Relaxed point defects in C2H2I (P-1)

Each is one defect in a periodic cell, named by the atoms that it adds and removes. Nearby atoms may have rearranged, and its site needn't be the most stable one. Unless it was free, the lattice is the bulk crystal's, which may come from another functional.

One I vacancy (C32H32I15, atomic moments summing to 0.5 μB), loosely relaxed in r2SCAN+rVV10:
79
Lattice="-7.9488 -5.7531 0.0228 -9.4587 5.8399 0.0357 0.7117 0.0877 -12.8687" pbc="T T T"
H -3.38 -1.496 -12.784
H -8.294 1.67 -12.778
H -4.052 1.552 -12.715
H -12.611 1.707 -12.686
H -7.395 -4.115 -12.594
C -8.19 -0.494 -12.579
C -3.906 -0.604 -12.451
C -12.567 -0.462 -12.542
C -8.944 5.307 -12.494
C -9.122 -0.56 -11.619
C -4.86 -0.671 -11.515
C -0.306 -0.598 -11.474
C -13.454 -0.536 -11.541
H -5.408 0.197 -11.162
H -9.619 0.32 -11.222
H -13.92 0.342 -11.107
H -0.686 0.283 -10.966
I -9.768 -2.331 -10.743
I -6.125 3.445 -10.676
I -5.435 -2.429 -10.574
I -10.431 3.454 -10.603
I -2.88 0.479 -8.641
I -11.471 0.422 -8.542
I -7.179 0.446 -8.506
H -8.391 -2.901 -8.026
H -3.853 -2.956 -7.932
H -4.81 2.847 -7.928
H -8.984 2.957 -7.938
C -6.785 -4.061 -7.366
C -7.748 -3.178 -7.186
C -3.328 1.662 -6.992
C -12.825 2.621 -6.958
C -4.265 2.618 -7.014
C -8.557 2.667 -6.979
C -11.943 1.615 -6.898
C -7.717 1.629 -6.883
H -10.183 4.837 -6.863
H -5.991 -4.537 -6.804
H -5.148 -1.188 -6.793
H -9.627 -1.315 -6.69
H -14.029 -1.161 -6.741
H -2.754 1.397 -6.109
H -11.429 1.315 -5.989
H -7.261 1.307 -5.951
C -8.022 -2.5 -5.925
C -4.627 -1.468 -5.882
C -9.756 4.501 -5.922
C -12.533 -2.366 -5.81
C -3.719 -2.449 -5.821
C -8.996 -1.586 -5.849
C -13.466 -1.406 -5.846
C -8.936 3.447 -5.82
H -7.404 -2.75 -5.065
H -11.992 -2.59 -4.892
H -8.532 3.142 -4.855
H -12.684 3.138 -4.849
I -5.142 -0.289 -4.259
I -0.867 -0.169 -4.337
I -13.943 -0.202 -4.217
I -9.428 -0.473 -4.138
I -6.252 -3.262 -2.103
I -6.985 2.54 -2.137
I -11.358 2.57 -2.114
I -10.608 -3.354 -2.009
H -15.959 -0.085 -1.699
H -11.533 -0.086 -1.683
H -7.066 -0.109 -1.635
H -2.752 -0.242 -1.472
C -16.354 0.798 -1.205
C -11.991 0.792 -1.238
C -7.58 0.763 -1.244
C -3.286 0.634 -1.118
C -8.511 0.688 -0.284
C -7.726 -5.108 -0.194
C -4.246 0.569 -0.186
C -12.878 0.719 -0.237
H -12.832 -1.451 -0.09
H -8.419 -1.48 -0.093
H -9.289 4.313 -0.106

N in place of one C atom (C31H32I16N, charge +1), loosely relaxed in r2SCAN+rVV10:
80
Lattice="-7.9488 -5.7531 0.0228 -9.4587 5.8399 0.0357 0.7117 0.0877 -12.8687" pbc="T T T"
H -7.364 -4.084 -12.797
H -3.929 1.602 -12.727
H -12.623 1.717 -12.691
H -8.292 1.7 -12.671
C -3.878 -0.567 -12.571
C -12.563 -0.453 -12.558
C -8.196 -0.468 -12.567
C -8.848 5.336 -12.644
C -0.299 -0.535 -11.685
C -9.087 -0.582 -11.575
C -4.794 -0.645 -11.599
C -13.46 -0.539 -11.566
H -0.737 0.375 -11.282
H -5.277 0.227 -11.171
H -13.916 0.336 -11.114
H -9.569 0.279 -11.124
I -10.444 3.566 -10.768
I -9.704 -2.385 -10.731
I -5.386 -2.438 -10.72
I -6.117 3.425 -10.722
I -11.529 0.575 -8.713
I -15.844 0.447 -8.565
I -7.155 0.439 -8.561
I -2.846 0.38 -8.588
H -8.348 -2.978 -7.971
H -4.049 -2.941 -7.901
H -9.066 2.848 -7.896
H -4.788 2.767 -7.898
C -6.92 -4.196 -6.985
C -7.837 -3.222 -7.042
C -11.984 1.684 -7.019
C -4.243 2.545 -6.983
C -12.935 2.627 -6.981
C -8.547 2.61 -6.97
C -7.635 1.63 -6.921
C -3.322 1.573 -6.944
H -9.607 -1.164 -6.781
H -13.988 -1.187 -6.714
H -10.338 4.628 -6.75
H -5.406 -1.305 -6.477
H -11.399 1.391 -6.151
H -6.386 -4.466 -6.078
H -2.743 1.328 -6.058
H -7.092 1.366 -6.019
C -8.172 -2.462 -5.857
C -9.066 -1.467 -5.889
C -3.771 -2.533 -5.774
C -12.488 -2.411 -5.79
C -13.407 -1.439 -5.831
C -8.879 3.385 -5.794
C -9.795 4.358 -5.848
C -4.754 -1.631 -5.673
H -7.665 -2.73 -4.932
H -11.934 -2.625 -4.877
H -12.633 3.031 -4.87
H -8.361 3.147 -4.868
I -0.848 -0.286 -4.257
I -9.517 -0.31 -4.218
I -13.837 -0.223 -4.204
I -5.167 -0.686 -3.856
I -6.164 -3.165 -2.251
I -10.526 -3.305 -2.057
I -11.331 2.597 -2.098
I -7.02 2.621 -2.103
H -15.865 0.008 -1.671
H -7.173 -0.029 -1.682
H -2.756 -0.207 -1.613
H -11.483 -0.059 -1.647
N -16.258 0.865 -1.276
C -3.235 0.679 -1.207
C -11.963 0.815 -1.217
C -7.646 0.838 -1.234
C -7.65 -5.089 -0.336
C -4.172 0.614 -0.252
C -12.871 0.734 -0.237
C -8.534 0.732 -0.238
H -9.117 4.341 -0.183
H -4.119 -1.55 -0.105
H -12.817 -1.434 -0.109
H -8.436 -1.436 -0.131

N in place of one C atom (C31H32I16N, atomic moments summing to 0.7 μB), loosely relaxed in r2SCAN+rVV10:
80
Lattice="-7.9488 -5.7531 0.0228 -9.4587 5.8399 0.0357 0.7117 0.0877 -12.8687" pbc="T T T"
H -12.643 1.713 -12.772
H -7.499 -4.359 -12.721
H -3.854 1.618 -12.68
H -8.193 1.653 -12.729
C -3.854 -0.553 -12.573
C -12.543 -0.451 -12.571
C -8.137 -0.513 -12.593
C -9.019 5.066 -12.47
C -9.038 -0.579 -11.604
C -4.732 -0.621 -11.563
C -13.441 -0.525 -11.581
C -9.918 5.078 -11.479
H -9.504 0.303 -11.177
H -13.915 0.352 -11.151
H -0.897 0.156 -11.136
H -5.174 0.26 -11.109
I -5.386 -2.407 -10.701
I -9.681 -2.347 -10.718
I -6.092 3.442 -10.711
I -10.583 3.339 -10.543
I -15.856 0.486 -8.551
I -7.167 0.473 -8.601
I -2.842 0.513 -8.584
I -11.511 0.425 -8.54
H -3.959 -2.985 -7.955
H -8.315 -2.926 -7.927
H -9.092 2.857 -7.903
H -4.781 2.883 -7.886
C -6.875 -4.14 -6.96
C -7.787 -3.162 -7.004
C -12.897 2.634 -6.989
C -8.566 2.615 -6.982
C -4.236 2.66 -6.971
C -7.645 1.644 -6.949
C -11.988 1.655 -6.923
C -3.299 1.704 -6.943
H -9.598 -1.169 -6.754
H -5.222 -1.174 -6.835
H -10.351 4.625 -6.753
H -13.996 -1.12 -6.718
H -6.324 -4.407 -6.062
H -7.091 1.366 -6.058
H -2.724 1.444 -6.06
H -11.44 1.4 -6.021
C -3.759 -2.4 -5.868
C -9.039 -1.431 -5.861
C -4.671 -1.424 -5.934
C -9.806 4.362 -5.851
C -8.109 -2.392 -5.823
C -12.51 -2.32 -5.769
C -13.445 -1.362 -5.814
C -8.891 3.385 -5.802
H -7.575 -2.624 -4.902
H -8.367 3.15 -4.879
H -12.702 3.218 -4.9
H -11.973 -2.543 -4.848
I -0.817 -0.259 -4.274
I -5.149 -0.191 -4.338
I -13.956 -0.152 -4.195
I -9.531 -0.25 -4.224
I -6.128 -3.025 -2.3
I -10.55 -3.277 -2.081
I -11.309 2.569 -2.127
I -6.945 2.551 -2.136
H -2.846 -0.186 -1.731
H -7.081 -0.117 -1.718
H -11.443 -0.081 -1.644
H -16.043 -0.358 -1.504
C -3.271 0.697 -1.265
C -7.556 0.755 -1.275
N -16.417 0.534 -1.168
C -11.937 0.796 -1.241
C -4.146 0.628 -0.252
C -12.865 0.728 -0.279
C -8.45 0.672 -0.282
C -7.792 -5.381 -0.237
H -4.153 -1.543 -0.15
H -8.393 -1.499 -0.138
H -12.787 -1.437 -0.103
H -9.3 4.053 0.022

N in place of one C atom (C31H32I16N, charge -1), loosely relaxed in r2SCAN+rVV10:
80
Lattice="-7.9488 -5.7531 0.0228 -9.4587 5.8399 0.0357 0.7117 0.0877 -12.8687" pbc="T T T"
H -8.168 1.595 -12.743
H -3.877 1.612 -12.702
H -12.527 1.74 -12.716
H -8.375 4.543 -12.655
C -8.066 -0.57 -12.573
C -3.808 -0.555 -12.613
C -12.467 -0.426 -12.534
C -9.11 5.313 -12.43
C -9 -0.637 -11.616
C -4.65 -0.628 -11.573
C -13.394 -0.498 -11.571
C -0.567 -0.666 -11.495
H -1.323 0.084 -11.299
H -9.505 0.241 -11.225
H -13.88 0.378 -11.153
H -5.093 0.256 -11.124
I -9.616 -2.399 -10.717
I -5.278 -2.389 -10.669
I -6.063 3.469 -10.72
I -10.385 3.365 -10.493
I -7.141 0.454 -8.67
I -2.795 0.468 -8.58
I -11.503 0.43 -8.515
I -15.911 0.511 -8.504
H -9.12 2.807 -7.955
H -4.015 -3.042 -7.911
H -4.704 2.874 -7.893
H -8.27 -2.882 -7.833
C -7.626 1.635 -7.021
C -12.908 2.622 -6.962
C -8.575 2.579 -7.041
C -4.162 2.647 -6.976
C -6.901 -4.172 -6.869
C -7.776 -3.16 -6.903
C -11.96 1.679 -6.912
C -3.242 1.674 -6.946
H -5.288 -1.262 -6.814
H -13.904 -1.097 -6.688
H -9.492 -1.113 -6.718
H -10.427 4.578 -6.689
H -7.05 1.372 -6.139
H -2.676 1.405 -6.059
H -6.385 -4.494 -5.969
H -11.361 1.472 -6.032
C -3.753 -2.392 -5.852
C -4.701 -1.449 -5.92
C -8.896 3.343 -5.859
C -12.425 -2.333 -5.774
C -13.344 -1.359 -5.794
C -8.988 -1.392 -5.798
C -9.834 4.302 -5.817
C -8.103 -2.394 -5.722
H -8.319 3.111 -4.961
H -11.888 -2.574 -4.859
H -12.646 3.287 -4.901
H -7.615 -2.653 -4.782
I -5.172 -0.166 -4.359
I -13.836 -0.171 -4.159
I -9.512 -0.17 -4.199
I -0.489 -0.365 -4.028
I -10.719 -3.157 -2.141
I -6.929 2.535 -2.113
I -11.179 2.586 -2.064
I -6.118 -3.326 -1.974
H -2.888 -0.073 -1.878
C -7.662 -5.29 -1.664
H -6.984 -0.154 -1.676
H -16.323 -0.21 -1.579
H -11.339 -0.07 -1.577
C -3.34 0.768 -1.36
C -7.486 0.711 -1.25
C -11.822 0.815 -1.176
N -8.318 -5.311 -0.466
H -9.096 -4.665 -0.362
C -8.395 0.617 -0.271
C -4.16 0.642 -0.307
H -4.096 -1.537 -0.197
C -12.758 0.752 -0.222
H -8.286 -1.551 -0.087
H -12.712 -1.415 -0.061

N in place of one C atom (C31H32I16N, charge +1), loosely relaxed in HSE06:
80
Lattice="-7.9488 -5.7531 0.0228 -9.4587 5.8399 0.0357 0.7117 0.0877 -12.8687" pbc="T T T"
H -7.363 -4.07 -12.808
H -3.954 1.6 -12.742
H -12.62 1.72 -12.714
H -8.282 1.712 -12.67
C -8.828 5.352 -12.658
C -3.877 -0.564 -12.557
C -8.198 -0.456 -12.565
C -12.551 -0.448 -12.557
C -0.262 -0.524 -11.692
C -9.077 -0.571 -11.569
C -4.791 -0.647 -11.591
C -13.431 -0.531 -11.559
H -0.69 0.385 -11.283
H -5.287 0.224 -11.184
H -13.883 0.348 -11.115
H -9.55 0.292 -11.12
I -10.39 3.597 -10.772
I -9.681 -2.362 -10.732
I -5.371 -2.425 -10.703
I -6.078 3.454 -10.701
I -11.516 0.623 -8.701
I -2.849 0.398 -8.59
I -15.836 0.469 -8.577
I -7.145 0.473 -8.56
H -8.331 -2.966 -7.987
H -4.032 -2.926 -7.888
H -4.776 2.764 -7.894
H -9.048 2.859 -7.887
C -7.835 -3.223 -7.056
C -6.928 -4.198 -7.004
C -3.326 1.562 -6.954
C -11.986 1.696 -7.004
C -4.241 2.53 -6.978
C -12.93 2.636 -6.966
C -8.543 2.605 -6.961
C -7.64 1.626 -6.927
H -9.597 -1.164 -6.775
H -13.967 -1.194 -6.696
H -10.321 4.622 -6.726
H -5.399 -1.31 -6.472
H -6.409 -4.477 -6.095
H -2.757 1.305 -6.068
H -11.411 1.399 -6.135
H -7.107 1.348 -6.027
C -8.18 -2.474 -5.869
C -9.065 -1.479 -5.885
C -3.787 -2.537 -5.76
C -12.496 -2.439 -5.78
C -13.401 -1.462 -5.812
C -8.883 3.364 -5.78
C -9.789 4.34 -5.826
C -4.763 -1.637 -5.659
H -7.685 -2.756 -4.945
H -11.958 -2.669 -4.865
H -12.663 3.026 -4.851
H -8.381 3.112 -4.85
I -9.524 -0.359 -4.217
I -13.821 -0.262 -4.185
I -0.861 -0.326 -4.241
I -5.191 -0.703 -3.859
I -6.184 -3.179 -2.294
I -10.567 -3.323 -2.081
I -11.347 2.575 -2.11
I -7.041 2.608 -2.11
H -15.88 0.043 -1.687
H -7.202 -0.032 -1.681
H -2.786 -0.206 -1.612
H -11.489 -0.065 -1.644
N -6.814 -4.942 -1.33
C -3.266 0.681 -1.217
C -11.968 0.814 -1.232
C -7.662 0.844 -1.24
C -7.647 -5.067 -0.354
C -4.192 0.615 -0.258
C -12.87 0.737 -0.252
C -8.536 0.743 -0.24
H -9.102 4.365 -0.21
H -4.107 -1.545 -0.075
H -12.808 -1.428 -0.107
H -8.447 -1.422 -0.136

N in place of one C atom (C31H32I16N, atomic moments summing to 0.7 μB), loosely relaxed in HSE06:
80
Lattice="-7.9488 -5.7531 0.0228 -9.4587 5.8399 0.0357 0.7117 0.0877 -12.8687" pbc="T T T"
H -12.65 1.708 -12.789
H -7.507 -4.358 -12.729
H -3.851 1.615 -12.681
H -8.199 1.652 -12.743
C -3.851 -0.553 -12.563
C -8.133 -0.51 -12.593
C -12.538 -0.449 -12.565
C -9.016 5.067 -12.469
C -9.024 -0.577 -11.605
C -4.715 -0.616 -11.552
C -13.424 -0.521 -11.574
C -9.905 5.078 -11.478
H -9.493 0.305 -11.188
H -13.9 0.358 -11.158
H -0.884 0.156 -11.142
H -5.154 0.267 -11.106
I -5.357 -2.384 -10.688
I -9.655 -2.335 -10.721
I -6.062 3.465 -10.698
I -10.555 3.361 -10.545
I -15.867 0.523 -8.575
I -11.518 0.463 -8.556
I -7.18 0.513 -8.618
I -2.845 0.548 -8.606
H -3.949 -2.97 -7.958
H -8.304 -2.907 -7.931
H -9.084 2.88 -7.9
H -4.77 2.903 -7.884
C -6.884 -4.139 -6.979
C -7.784 -3.158 -7.011
C -7.656 1.651 -6.964
C -3.303 1.71 -6.958
C -12.896 2.638 -6.993
C -8.564 2.625 -6.982
C -4.229 2.667 -6.973
C -11.998 1.656 -6.937
H -5.21 -1.178 -6.829
H -9.587 -1.166 -6.735
H -13.988 -1.122 -6.694
H -10.341 4.634 -6.731
H -6.339 -4.417 -6.085
H -7.106 1.363 -6.077
H -2.733 1.439 -6.078
H -11.456 1.389 -6.038
C -3.765 -2.41 -5.865
C -4.666 -1.433 -5.928
C -8.111 -2.4 -5.823
C -12.511 -2.329 -5.764
C -13.438 -1.373 -5.796
C -9.031 -1.438 -5.846
C -8.897 3.384 -5.798
C -9.8 4.363 -5.833
H -7.583 -2.644 -4.906
H -8.38 3.136 -4.876
H -12.713 3.202 -4.899
H -11.978 -2.56 -4.846
I -5.15 -0.225 -4.327
I -9.52 -0.29 -4.203
I -0.815 -0.292 -4.248
I -13.952 -0.196 -4.174
I -6.151 -3.031 -2.306
I -10.576 -3.298 -2.088
I -11.339 2.548 -2.138
I -6.964 2.541 -2.139
H -2.866 -0.196 -1.727
H -7.088 -0.115 -1.711
H -11.451 -0.088 -1.633
H -16.059 -0.36 -1.497
C -3.287 0.69 -1.267
C -7.564 0.757 -1.278
N -16.431 0.532 -1.167
C -11.95 0.791 -1.246
C -4.147 0.626 -0.251
C -12.868 0.726 -0.286
C -8.452 0.673 -0.289
C -7.797 -5.378 -0.239
H -8.385 -1.492 -0.134
H -4.15 -1.542 -0.136
H -12.779 -1.433 -0.09
H -9.296 4.057 0.028

N in place of one C atom (C31H32I16N, charge -1), loosely relaxed in HSE06:
80
Lattice="-7.9488 -5.7531 0.0228 -9.4587 5.8399 0.0357 0.7117 0.0877 -12.8687" pbc="T T T"
C -8.075 -0.553 -12.617
C -12.381 -0.429 -12.551
H -8.643 3.856 -12.593
C -4.031 -0.576 -12.524
H -3.667 1.568 -12.452
C -8.988 4.875 -12.448
C -0.483 -0.72 -11.594
C -8.979 -0.559 -11.638
C -13.298 -0.51 -11.588
C -4.716 -0.625 -11.386
H -0.88 0.267 -11.39
H -9.453 0.342 -11.268
H -13.84 0.357 -11.232
H -4.929 0.246 -10.78
I -9.617 -2.267 -10.662
I -5.943 3.477 -10.704
I -5.442 -2.387 -10.581
I -10.768 3.571 -10.464
I -7.229 0.633 -8.657
I -15.918 0.505 -8.6
I -11.527 0.488 -8.511
I -2.842 0.777 -8.496
H -3.96 -2.982 -7.961
H -8.238 -2.868 -7.945
H -9.226 2.938 -7.935
H -4.815 3.153 -7.826
C -6.868 -4.147 -6.993
C -7.73 -3.133 -7.022
H -5.158 -1.149 -7.024
C -7.72 1.795 -7.01
C -12.965 2.618 -6.968
C -8.674 2.724 -7.026
C -12.218 -2.82 -6.892
C -12.084 1.623 -6.873
C -3.326 1.993 -6.89
H -9.532 -1.168 -6.782
H -10.506 4.673 -6.76
H -14.062 -0.891 -6.611
H -6.335 -4.449 -6.1
C -4.702 -1.357 -6.064
H -7.138 1.544 -6.132
H -11.588 1.331 -5.956
H -2.762 1.741 -6.002
C -3.874 -2.388 -5.884
C -8.978 -1.415 -5.884
C -9.937 4.436 -5.869
C -8.042 -2.361 -5.839
C -9 3.489 -5.845
C -12.586 -2.094 -5.697
C -13.54 -1.163 -5.7
H -7.512 -2.587 -4.914
H -3.447 -2.604 -4.91
H -8.448 3.273 -4.936
H -12.071 -2.356 -4.777
I -5.211 0.007 -4.616
I -9.523 -0.25 -4.271
I -0.929 -0.195 -4.294
I -14.196 -0.121 -4.032
I -6.327 -2.871 -2.266
I -6.859 2.342 -2.29
I -11.306 2.586 -2.209
I -10.539 -3.433 -2.006
H -3.313 -0.266 -1.891
H -7.035 -0.308 -1.768
H -11.247 -0.026 -1.566
C -7.49 0.6 -1.37
C -3.488 0.614 -1.285
C -11.828 0.831 -1.25
N -16.007 -0.25 -1.145
H -7.844 4.504 -1.111
H -7.856 -4.768 -0.373
C -16.982 0.032 -0.379
C -8.377 0.597 -0.377
H -4.585 -1.558 -0.252
C -12.781 0.741 -0.324
C -4.202 0.577 -0.161
H -8.325 -1.556 -0.109
H -12.567 -1.402 -0.025
H -8.817 1.517 -0.004
H -13.37 1.608 -0.044

Te in place of one I atom (C32H32I15Te, charge -1), loosely relaxed in r2SCAN+rVV10:
80
Lattice="-7.9488 -5.7531 0.0228 -9.4587 5.8399 0.0357 0.7117 0.0877 -12.8687" pbc="T T T"
H -8.256 1.678 -12.775
H -3.941 1.582 -12.711
H -7.39 -4.174 -12.607
C -8.16 -0.487 -12.601
H -12.659 1.681 -12.615
C -8.946 5.249 -12.554
C -3.875 -0.58 -12.518
C -12.589 -0.492 -12.518
C -9.081 -0.569 -11.633
C -13.467 -0.607 -11.514
C -4.792 -0.649 -11.544
C -9.768 5.184 -11.498
H -5.269 0.247 -11.154
H -9.573 0.304 -11.217
H -13.942 0.241 -11.028
H -0.659 0.223 -11.004
I -9.691 -2.362 -10.76
I -6.093 3.322 -10.72
I -10.433 3.409 -10.653
I -5.413 -2.438 -10.583
Te -15.802 0.629 -8.667
I -11.426 0.415 -8.602
I -2.838 0.464 -8.604
I -7.089 0.384 -8.511
H -8.343 -2.777 -7.961
H -8.904 2.918 -7.957
H -4.776 2.881 -7.967
H -13.455 2.68 -7.879
C -6.939 -4.089 -7.055
C -7.85 -3.087 -7.04
C -11.873 1.62 -6.965
C -3.309 1.697 -7
C -12.853 2.53 -6.985
C -8.496 2.609 -6.997
C -4.236 2.662 -7.048
C -7.661 1.568 -6.902
H -10.141 4.756 -6.869
H -5.31 -1.417 -6.759
H -13.989 -1.039 -6.778
H -9.644 -1.034 -6.657
H -6.473 -4.366 -6.108
H -11.253 1.413 -6.098
H -2.741 1.458 -6.106
H -7.222 1.238 -5.965
C -3.703 -2.509 -5.859
C -12.513 -2.313 -5.852
C -4.684 -1.6 -5.892
C -13.432 -1.34 -5.89
C -9.724 4.405 -5.93
C -8.189 -2.386 -5.832
C -9.092 -1.392 -5.794
C -8.888 3.366 -5.83
H -7.674 -2.692 -4.921
H -11.989 -2.552 -4.928
H -8.479 3.061 -4.868
H -12.569 3.176 -4.925
I -5.143 -0.345 -4.287
I -0.852 -0.277 -4.34
I -13.918 -0.183 -4.226
I -9.525 -0.305 -4.062
I -6.956 2.56 -2.158
I -10.6 -3.318 -2.084
I -6.26 -3.26 -2.116
I -11.415 2.587 -2.047
H -15.951 -0.099 -1.751
H -7.06 -0.095 -1.669
H -2.793 -0.218 -1.63
H -11.571 -0.071 -1.645
C -7.56 0.777 -1.263
C -3.278 0.66 -1.218
C -16.352 0.769 -1.239
C -12.033 0.799 -1.188
C -8.483 0.697 -0.297
C -7.725 -5.157 -0.229
C -4.186 0.592 -0.236
C -12.917 0.707 -0.186
H -9.288 4.261 -0.172
H -12.845 -1.461 -0.097
H -8.39 -1.468 -0.125
H -4.11 -1.57 -0.032

Te in place of one I atom (C32H32I15Te, charge +1), loosely relaxed in r2SCAN+rVV10:
80
Lattice="-7.9488 -5.7531 0.0228 -9.4587 5.8399 0.0357 0.7117 0.0877 -12.8687" pbc="T T T"
H -8.203 1.694 -12.727
H -3.898 1.686 -12.685
H -6.929 -4.355 -12.592
C -8.229 -0.478 -12.582
C -8.906 5.12 -12.604
C -3.84 -0.483 -12.539
C -12.749 -0.281 -12.508
H -12.298 1.83 -12.274
C -4.756 -0.565 -11.566
C -9.117 -0.534 -11.58
C -9.723 5.158 -11.539
C -13.371 -0.419 -11.304
H -0.532 0.241 -11.068
H -5.241 0.308 -11.142
H -9.535 0.353 -11.113
I -9.761 -2.312 -10.73
I -5.366 -2.343 -10.671
H -13.536 0.429 -10.645
I -10.462 3.449 -10.626
I -6.141 3.561 -10.613
I -2.68 0.317 -8.632
I -7.14 0.513 -8.624
I -11.367 0.487 -8.548
I -15.859 0.574 -8.491
H -4.536 2.732 -8.054
H -3.892 -2.948 -7.992
H -8.4 -2.876 -7.899
H -9.082 2.895 -7.898
C -4.092 2.481 -7.092
C -7.876 -3.113 -6.975
H -13.834 -1.282 -7.029
C -3.208 1.482 -7
C -7.664 1.636 -6.957
C -11.924 1.689 -6.952
C -8.576 2.615 -6.976
C -12.847 2.655 -7.022
C -6.942 -4.068 -6.922
H -5.245 -1.204 -6.791
H -9.681 -1.101 -6.712
H -10.341 4.668 -6.674
C -13.368 -1.527 -6.078
H -2.73 1.182 -6.072
H -7.13 1.329 -6.061
H -6.396 -4.325 -6.02
H -11.403 1.421 -6.037
C -12.455 -2.492 -5.931
C -3.747 -2.434 -5.878
C -4.691 -1.486 -5.9
C -8.216 -2.354 -5.791
C -9.136 -1.382 -5.817
C -8.909 3.347 -5.775
C -9.8 4.345 -5.789
H -12.014 -2.715 -4.96
H -7.693 -2.601 -4.869
H -8.397 3.062 -4.858
H -12.683 3.166 -4.919
I -14.045 -0.307 -4.544
I -5.21 -0.372 -4.223
I -0.779 -0.343 -4.156
I -9.633 -0.229 -4.162
I -6.955 2.464 -2.199
I -10.592 -3.188 -2.062
H -12.679 0.226 -2.117
I -11.482 2.659 -2.116
Te -5.421 -3.817 -1.832
H -15.828 -0.558 -1.73
H -7.179 -0.174 -1.711
H -2.795 -0.099 -1.668
C -12.803 1.105 -1.484
C -7.608 0.722 -1.272
C -16.007 0.382 -1.214
C -3.256 0.777 -1.222
H -13.35 -1.226 -0.302
C -8.498 0.689 -0.272
C -7.445 -5.383 -0.24
C -4.156 0.701 -0.232
H -9.373 4.085 -0.213
H -8.533 -1.48 -0.141
H -4.075 -1.463 -0.071
C -13.061 0.903 -0.096

Te in place of one I atom (C32H32I15Te, atomic moments summing to 0.6 μB), loosely relaxed in r2SCAN+rVV10:
80
Lattice="-7.9488 -5.7531 0.0228 -9.4587 5.8399 0.0357 0.7117 0.0877 -12.8687" pbc="T T T"
H -7.473 -4.141 -12.698
H -3.842 1.608 -12.651
H -12.636 1.672 -12.683
H -8.251 1.66 -12.727
C -3.874 -0.566 -12.558
C -8.208 -0.508 -12.571
C -12.557 -0.497 -12.543
C -8.939 5.285 -12.541
C -13.465 -0.591 -11.563
C -9.101 -0.574 -11.575
C -0.362 -0.619 -11.571
C -4.743 -0.619 -11.541
H -13.959 0.275 -11.133
H -9.558 0.311 -11.142
H -5.147 0.274 -11.072
H -0.808 0.266 -11.127
I -5.446 -2.389 -10.672
I -9.723 -2.345 -10.689
I -10.458 3.444 -10.655
I -6.11 3.361 -10.728
I -11.5 0.447 -8.581
I -7.126 0.447 -8.566
I -2.776 0.437 -8.606
Te -15.76 0.578 -8.534
H -3.876 -2.909 -7.975
H -4.676 2.876 -7.955
H -8.192 -2.824 -7.939
H -9.058 2.85 -7.928
C -7.751 -3.128 -6.99
C -3.299 1.603 -6.97
C -12.875 2.641 -6.996
C -8.544 2.615 -6.997
C -4.193 2.598 -7.019
C -6.854 -4.155 -6.944
C -12.002 1.628 -6.94
C -7.625 1.644 -6.946
H -13.903 -1.096 -6.753
H -9.532 -1.106 -6.784
H -5.151 -1.143 -6.825
H -10.345 4.62 -6.775
H -2.795 1.296 -6.058
H -6.431 -4.446 -5.983
H -11.511 1.308 -6.026
H -7.08 1.38 -6.044
C -4.662 -1.456 -5.906
C -13.384 -1.412 -5.85
C -9.04 -1.416 -5.866
C -9.804 4.353 -5.872
C -3.774 -2.456 -5.846
C -12.492 -2.41 -5.808
C -8.139 -2.417 -5.81
C -8.883 3.383 -5.822
H -12.008 -2.69 -4.873
H -7.682 -2.705 -4.864
H -12.771 3.1 -4.866
H -8.369 3.148 -4.891
I -5.219 -0.299 -4.268
I -0.857 -0.3 -4.277
I -13.885 -0.253 -4.2
I -9.568 -0.275 -4.221
I -10.592 -3.292 -2.102
I -6.25 -3.281 -2.139
I -6.974 2.523 -2.134
I -11.346 2.562 -2.086
H -2.893 -0.203 -1.75
H -15.862 -0.096 -1.666
H -7.148 -0.144 -1.688
H -11.5 -0.101 -1.639
C -7.615 0.737 -1.259
C -3.304 0.677 -1.265
C -16.32 0.782 -1.223
C -11.976 0.775 -1.211
C -7.743 -5.129 -0.254
C -8.515 0.669 -0.27
C -4.161 0.613 -0.239
C -12.882 0.692 -0.229
H -4.192 -1.563 -0.142
H -12.796 -1.474 -0.088
H -8.474 -1.499 -0.115
H -9.213 4.294 -0.093
